Relaxed structures: Lu3Mo on amorphous ZrO2

The learned potential PET-MAD made the oxide and the electrode by melting and quenching. DFT then relaxed the atoms toward forces of 0.1 eV/Å.

A periodic stack of oxide and electrode (Lu35Mo11O84Zr42), relaxed in r2SCAN:
172
Lattice="10.5 0 0 0 10.5 0 0 0 25.0617" pbc="T T T"
O 0.388 5.37 0.026
O 10.185 8.005 0.039
Zr 3.843 10.384 0.312
Zr 8.009 1.637 0.37
Zr 3.638 3.27 0.522
O 7.179 3.829 0.711
Zr 6.52 8.46 0.751
O 1.68 2.781 0.91
O 9.617 2.842 0.914
O 5.642 6.559 0.863
O 7.357 10.28 1.024
O 1.986 10.125 1.298
Zr 0.08 6.662 1.449
O 4.49 1.574 1.539
O 4.635 8.936 1.544
O 10.06 0.325 1.592
O 3.647 4.832 1.845
O 1.914 7.248 2.006
Zr 3.996 7.02 2.114
O 8.955 5.7 2.205
O 7.664 1.756 2.447
Zr 0.695 2.044 2.467
Zr 7.998 3.852 2.538
O 7.65 8.056 2.479
Zr 8.522 9.951 2.738
O 10.079 8.297 2.998
Zr 1.496 9.139 3.106
Zr 5.691 1.307 3.369
O 9.884 3.215 3.456
O 5.969 3.497 3.481
O 2.385 3.029 3.572
O 4.829 6.352 3.672
O 6.645 10.089 3.739
O 3.298 8.53 3.755
O 1.298 0.584 3.915
Zr 4.039 4.51 3.945
Zr 8.63 6.889 3.98
O 4.123 0.592 4.503
O 8.019 4.924 4.481
O 9.132 0.053 4.575
O 10.41 6.103 4.64
O 6.721 1.601 5.218
Zr 2.72 1.957 5.282
Zr 9.955 4.116 5.322
O 1.246 8.751 5.305
O 2.796 5.202 5.402
O 4.402 3.095 5.5
Zr 3.613 9.326 5.584
Zr 6.642 3.556 5.668
O 7.844 7.869 5.653
Zr 7.363 10.27 5.783
Zr 0.275 0.126 5.914
O 0.611 2.312 5.859
O 5.556 5.297 5.911
Zr 1.539 6.711 6.008
O 5.566 9.318 6.362
O 2.406 0.198 6.543
Zr 5.952 7.188 6.535
O 8.492 3.513 6.618
O 3.605 7.506 6.645
O 0.561 4.844 6.822
O 9.083 10.096 7.052
Lu 3.988 4.506 7.234
Lu 8.99 7.988 7.81
Lu 1.028 3.096 7.998
Lu 8.033 4.41 8.544
Mo 0.667 6.069 8.542
Lu 2.155 0.309 8.727
Lu 8.987 0.998 8.785
Lu 5.969 9.552 8.799
Lu 3.528 7.347 8.879
Lu 5.459 2.08 9.023
Mo 6.601 6.993 9.176
Mo 1.835 5.096 10.266
Mo 10.171 3.485 10.572
Lu 5.479 4.865 10.61
Lu 9.278 6.21 10.652
Lu 1.134 8.181 10.754
Lu 8.656 9.322 11.087
Mo 7.859 2.659 11.266
Lu 3.795 10.172 11.313
Mo 6.386 0.771 11.367
Lu 3.057 2.821 11.521
Lu 0.448 1.039 11.801
Lu 6.136 8.101 12.036
Lu 3.189 6.196 12.556
Lu 7.703 5.267 13.027
Lu 0.675 4.329 13.21
Mo 7.756 0.402 13.416
Mo 8.934 2.542 13.582
Lu 5.806 2.868 13.703
Lu 9.863 7.628 13.695
Lu 2.295 9.147 13.928
Mo 2.504 1.588 14.412
Lu 5.09 10.265 14.475
Mo 3.277 3.851 14.655
Mo 7.388 8.639 14.677
Lu 5.239 6.727 14.799
Lu 10.286 0.185 14.855
Lu 2.007 6.3 15.883
Lu 0.765 3.015 16.195
Lu 8.239 4.792 16.228
Lu 7.776 1.296 16.289
Lu 4.36 1.929 16.856
Lu 9.005 8.154 16.913
Lu 2.038 10.148 17.302
Lu 4.986 4.969 17.367
Lu 5.351 8.667 17.432
O 1.3 6.549 17.924
O 9.044 6.097 17.974
O 7.277 8.307 18.345
O 1.124 2.943 18.423
O 7.913 1.269 18.605
Zr 0.164 4.918 18.578
O 3.194 1.17 18.653
O 3.36 8.875 18.674
O 5.056 3.148 18.793
Zr 10.049 1.748 18.91
O 0.706 0.025 18.951
Zr 7.129 3.197 19.014
O 5.678 10.204 19.113
O 4.684 5.993 19.198
Zr 2.815 6.876 19.217
Zr 3.056 3.055 19.605
Zr 7.607 9.993 19.612
Zr 8.02 6.801 19.665
O 9.193 8.562 19.766
O 9.329 3.528 19.936
O 1.958 4.936 19.903
Zr 3.978 10.347 20.112
O 7.152 4.965 20.17
O 1.49 7.917 20.495
Zr 0.239 9.494 20.631
O 9.353 0.613 20.717
O 6.483 7.468 20.85
O 1.792 2.722 21.236
Zr 5.342 5.74 21.207
O 4.231 1.507 21.315
O 7.08 2.381 21.27
O 3.382 6.555 21.346
O 2.1 10.319 21.342
O 4.12 4.045 21.422
O 9.099 6.39 21.429
O 4.322 9.023 21.686
O 7.181 9.951 21.654
Zr 8.595 4.332 21.807
Zr 2.186 4.891 22.035
Zr 2.481 8.294 22.311
Zr 8.249 1.064 22.409
O 6.599 4.49 22.529
O 0.166 4.703 22.498
Zr 2.405 1.423 22.624
Zr 5.427 2.7 22.651
Zr 6.116 8.474 22.669
O 0.206 8.859 22.697
O 9.134 2.791 23.147
O 5.294 6.618 23.08
O 1.66 6.638 23.169
Zr 10.083 6.71 23.314
O 2.33 3.637 23.694
O 6.733 1.625 23.813
O 8.563 5.399 23.817
O 0.84 1.344 23.868
O 2.46 9.68 23.925
O 3.925 1.572 24.02
O 9.029 0.263 24.131
O 7.394 7.718 24.146
Zr 0.277 3.453 24.344
O 4.967 4.01 24.284
O 5.342 9.473 24.265
Zr 6.59 5.432 24.435
Zr 0.397 10 24.709

A periodic stack of oxide and electrode (Lu35Mo11O84Zr42), relaxed in r2SCAN:
172
Lattice="10.5 0 0 0 10.5 0 0 0 25.0922" pbc="T T T"
O 8.833 4.46 0.03
Zr 6.781 6.101 -0.002
Zr 7.762 2.629 0.112
Zr 1.734 5.614 0.199
Zr 2.049 2.111 0.35
O 4.979 6.71 0.576
O 8.428 0.696 0.698
O 5.934 1.674 0.665
O 6.376 4.225 0.877
O 6.875 8.896 1.124
O 2.484 7.188 1.244
O 2.434 4.021 1.371
O 8.212 6.522 1.475
O 3.611 1.245 1.584
Zr 4.72 3.332 1.64
O 9.499 8.968 1.668
Zr 5.562 10.415 1.712
O 0.416 5.787 1.881
Zr 10.046 0.614 1.957
O 4.146 9.003 2.008
O 8.766 2.825 2.096
O 1.097 1.908 2.223
Zr 9.132 4.862 2.289
O 1.202 9.831 2.551
Zr 4.139 6.972 2.68
Zr 0.737 7.856 2.745
O 4.311 4.943 2.887
O 6.167 6.841 2.942
Zr 7.766 8.1 2.851
O 5.957 2.386 3.145
Zr 2.47 0.688 3.387
Zr 2.005 4.435 3.42
O 6.666 9.862 3.391
O 3.228 2.708 3.712
O 2.153 6.515 3.653
O 9.178 0.779 3.788
O 0.116 4.097 3.921
O 7.747 4.642 3.864
O 9.561 7.408 3.858
Zr 7.947 2.444 4.031
O 4.234 0.247 4.671
Zr 6.161 5.878 4.782
O 4.396 7.062 4.774
Zr 4.83 2.339 4.929
O 7.206 7.723 5.021
O 1.295 1.283 5.096
Zr 6.271 9.808 5.386
O 6.629 1.37 5.47
O 5.328 4.194 5.615
O 2.333 4.638 5.604
O 8.994 2.703 5.748
Zr 2.437 6.898 5.734
Lu 0.609 3.239 5.945
Zr 9.971 0.338 5.959
Zr 9.187 7.623 5.98
O 8.2 9.681 6.133
Zr 2.675 0.111 6.357
O 3.834 2.058 6.734
O 0.566 6.846 6.712
O 2.862 8.596 6.837
O 8.569 5.824 6.881
O 5.55 9.802 7.332
Lu 3.979 4.305 7.371
Lu 8.154 2.886 7.725
Lu 0.871 8.64 8.196
Lu 7.072 6.227 8.338
Lu 7.804 9.769 8.302
Mo 10.352 0.953 8.41
Lu 5.127 1.289 8.367
Lu 10.276 5.661 8.394
Lu 4.303 8.288 8.443
Lu 2.332 0.674 9.796
Mo 5.913 4.113 9.784
Mo 8.844 7.838 9.994
Lu 0.09 2.854 10.368
Mo 9.907 10.086 10.392
Lu 3.056 5.428 10.557
Lu 7.361 1.677 10.72
Mo 4.281 2.7 10.664
Mo 2.559 8.396 10.808
Lu 8.376 5.109 11.284
Lu 5.729 7.195 11.414
Lu 0.318 7.008 12.013
Lu 4.513 10.391 12.073
Lu 8.155 9.226 12.561
Lu 5.793 3.965 12.712
Lu 2.443 2.781 12.818
Mo 3.136 7.621 12.89
Lu 0.946 10.102 12.883
Lu 9.193 2.074 13.589
Lu 7.59 6.57 14.344
Lu 0.217 4.907 14.738
Mo 9.947 7.968 14.724
Mo 2.805 10.255 14.743
Lu 3.76 5.28 14.807
Mo 1.808 7.719 15.025
Lu 4.93 8.613 14.964
Lu 4.915 1.653 15.099
Mo 1.411 1.864 15.101
Lu 7.858 9.984 15.938
Lu 7.02 3.838 15.985
Lu 0.517 9.907 16.674
Lu 9.79 2.408 16.891
Lu 2.545 3.045 17.429
Lu 3.439 10.364 17.534
Lu 9.733 6.955 17.585
Lu 3.049 7.008 17.837
O 7.779 3.034 17.925
O 7.201 10.133 18.036
Zr 6.199 1.5 18.195
O 5.19 6.617 18.466
O 0.387 3.154 18.702
O 7.931 7.718 18.696
O 2.898 4.804 18.817
Zr 5.869 8.571 18.821
O 2.656 1.471 18.904
O 1.073 6.749 18.932
Zr 4.963 4.735 19.013
O 0.462 10.411 19.032
Zr 8.923 9.778 19.224
O 4.922 10.486 19.232
O 9.417 5.428 19.327
O 5.222 2.71 19.646
Zr 8.633 3.527 19.71
O 9.126 1.426 19.827
Zr 1.007 4.863 19.832
Zr 1.291 8.687 19.81
O 3.331 7.861 19.947
O 6.907 4.935 20.147
Zr 0.787 1.593 20.252
Zr 8.027 6.699 20.473
Zr 3.917 1.283 20.616
O 9.704 8.159 20.674
O 6.275 7.721 20.851
O 7.605 9.997 20.949
O 2.196 3.013 20.985
O 2.214 0.194 21.132
O 7.54 2.764 21.227
O 10.2 3.551 21.209
O 4.316 5.126 21.328
O 1.612 5.626 21.625
Zr 3.399 6.98 21.742
O 1.657 8.284 21.927
O 10.389 0.695 21.96
Zr 8.427 1.121 22.009
Zr 6.074 3.957 21.974
O 5.052 0.233 22.08
O 9.098 5.86 22.071
O 4.408 2.692 22.185
Zr 6.29 9.108 22.422
Zr 10.457 7.385 22.541
Zr 2.876 3.992 22.656
O 4.529 8.057 22.973
Zr 1.331 10.29 23.23
Zr 9.856 4.277 23.263
O 6.595 5.288 23.264
O 6.526 2.585 23.502
O 7.491 10.484 23.469
O 9.06 2.451 23.578
O 10.004 8.991 23.607
O 2.78 1.134 23.714
O 3.035 5.859 23.73
O 7.345 7.866 23.828
Zr 4.898 1.399 23.881
O 1.259 3.689 24.011
O 0.184 6.099 24.107
O 2.105 8.884 24.388
O 3.917 3.136 24.686
O 4.995 9.993 24.764
Zr 8.426 9.301 24.906
O 0.583 0.768 25.001
Zr 3.846 8.321 24.959

A periodic stack of oxide and electrode (Lu35Mo11O84Zr42), relaxed in r2SCAN:
172
Lattice="10.5 0 0 0 10.5 0 0 0 25.2034" pbc="T T T"
Zr 9.183 9.181 0.236
Zr 7.218 5.806 0.393
Zr 3.957 7.527 0.392
O 5.24 9.18 0.406
O 2.935 0.616 0.46
Zr 10.175 4.13 0.733
O 8.91 2.422 0.779
O 1.478 2.805 0.789
O 2.214 8.425 0.928
O 7.708 7.837 1.046
O 0.325 0.076 1.095
Zr 6.814 2.496 1.141
O 5.428 6.477 1.288
O 1.216 5.166 1.479
O 10.127 7.913 1.61
O 5.645 0.949 1.706
O 6.419 4.349 1.846
O 8.27 10.303 1.782
O 3.62 3.919 1.913
O 8.769 5.304 1.969
Zr 6.379 9.579 2.149
Zr 2.261 10.124 2.104
Zr 1.268 6.969 2.265
Zr 9.735 1.315 2.498
O 3.352 6.922 2.597
O 10.356 3.288 2.781
Zr 4.744 5.324 2.947
Zr 8.593 7.208 2.933
Zr 1.998 3.222 2.968
O 7.778 2.178 3.099
O 4.066 9.722 3.106
O 1.402 1.173 3.226
O 6.667 8.024 3.41
O 1.537 8.71 3.597
Zr 7.798 4.221 3.676
O 0.288 6.359 3.959
O 5.83 4.051 4.246
O 2.775 4.62 4.224
O 6.496 10.473 4.19
O 3.52 2.128 4.435
Zr 3.529 8.084 4.402
O 9.677 0.897 4.49
O 9.026 8.524 4.494
O 8.008 6.106 4.598
O 4.708 6.403 4.782
Zr 4.594 0.476 5.064
Zr 7.824 1.411 5.153
Zr 0.316 8.088 5.347
Zr 7.058 8.636 5.371
Zr 1.15 1.021 5.523
O 2.756 10.112 5.48
O 0.907 3.109 5.645
O 8.415 3.464 5.618
Zr 4.414 3.564 5.719
Zr 1.345 5.196 5.747
O 4.973 8.82 5.688
O 2.276 7.218 5.782
O 5.806 1.886 6.076
O 0.321 9.774 6.392
O 7.724 10.218 6.409
Zr 7.862 5.391 6.489
O 10.222 6.569 6.612
O 3.139 4.853 6.82
O 5.916 4.791 6.927
O 6.885 7.306 6.949
Lu 4.579 6.661 6.984
Lu 9.831 3.029 7.37
Mo 3.051 10.41 7.566
Mo 4.602 1.555 8.06
Lu 7.492 0.652 8.277
Lu 0.062 9.926 8.497
Lu 2.535 3.744 8.605
Lu 10.289 5.953 8.679
Lu 6.094 3.857 8.878
Lu 7.356 7.516 9.073
Lu 4.954 9.707 9.82
Mo 2.275 0.858 9.864
Lu 2.3 7.943 10.063
Mo 4.155 2.173 10.602
Mo 8.382 9.866 10.574
Lu 9.975 1.888 10.705
Lu 4.591 5.817 10.945
Mo 9.883 8.024 10.917
Lu 8.063 4.857 11.264
Lu 6.819 1.555 11.401
Mo 0.954 9.931 11.47
Lu 1.267 4.811 11.611
Lu 7.072 8.053 12.377
Lu 4.203 10.207 12.948
Lu 1.829 1.583 13.038
Mo 9.642 6.351 12.969
Lu 4.857 3.461 13.247
Lu 1.438 7.671 13.54
Lu 9.412 10.144 13.532
Lu 9.51 3.305 14.055
Lu 4.525 6.994 14.054
Lu 7.242 5.466 14.546
Lu 6.649 1.268 14.793
Lu 2.222 4.284 14.798
Mo 9.144 7.69 15.081
Mo 7.014 8.708 15.073
Mo 3.608 1.487 15.259
Lu 4.704 9.593 16.359
Lu 0.887 1.801 16.628
Lu 1.276 9.013 16.592
Lu 0.03 5.701 16.709
Lu 3.34 6.392 16.917
Lu 4.66 3.308 17.061
Lu 8.67 10.153 17.14
Lu 7.219 7.115 17.366
Lu 8.201 3.352 17.505
O 0.337 10.429 17.926
O 2.222 7.843 18.307
O 7.998 5.386 18.446
O 4.619 9.453 18.527
O 6.309 3.311 18.624
O 0.418 5.216 18.807
O 3.936 5.524 18.794
Zr 3.631 0.733 19.033
O 3.657 2.74 18.978
O 7.991 0.466 19.135
Zr 2.023 3.91 19.2
O 6.087 7.38 19.198
Zr 10.076 1.336 19.531
Zr 5.988 5.188 19.541
O 8.806 3.086 19.624
Zr 6.49 9.515 19.633
Zr 4.039 7.548 19.657
Zr 0.88 8.415 19.901
O 5.471 0.878 20.053
Zr 9.264 5.406 20.07
O 2.478 10.121 20.274
Zr 7.017 2.186 20.381
O 0.909 2.527 20.579
O 10.289 9.929 20.639
O 10.157 7.118 20.983
O 2.329 4.74 21.125
O 7.471 5.624 21.074
O 4.927 8.835 21.081
O 2.441 7.673 21.209
O 4.842 6.114 21.266
O 7.481 8.945 21.385
O 8.637 1.205 21.768
O 9.799 4.612 21.904
Zr 3.152 9.514 22.155
O 6.884 2.842 22.288
Zr 1.085 3.592 22.253
Zr 9.129 9.768 22.313
Zr 6.215 4.737 22.525
Zr 3.262 6.024 22.59
Zr 6.091 8.493 22.911
Zr 10.105 6.373 23.047
O 4.838 10.303 23.113
O 4.327 4.385 23.158
O 1.745 10.407 23.191
O 1.319 5.518 23.36
O 3.911 7.899 23.443
O 2.345 2.595 23.545
Zr 8.337 2.202 23.634
O 10.062 8.325 23.624
O 6.466 6.593 23.737
O 10.323 2.962 23.935
O 7.655 9.23 23.893
O 9.608 0.416 24.057
O 7.292 3.999 24.515
Zr 1.066 1.194 24.572
O 6.923 1.232 24.64
O 9.286 5.692 24.723
O 3.295 5.816 24.849
Zr 4.871 0.674 24.926
Zr 3.269 3.777 25.034
O 4.896 2.695 25.164
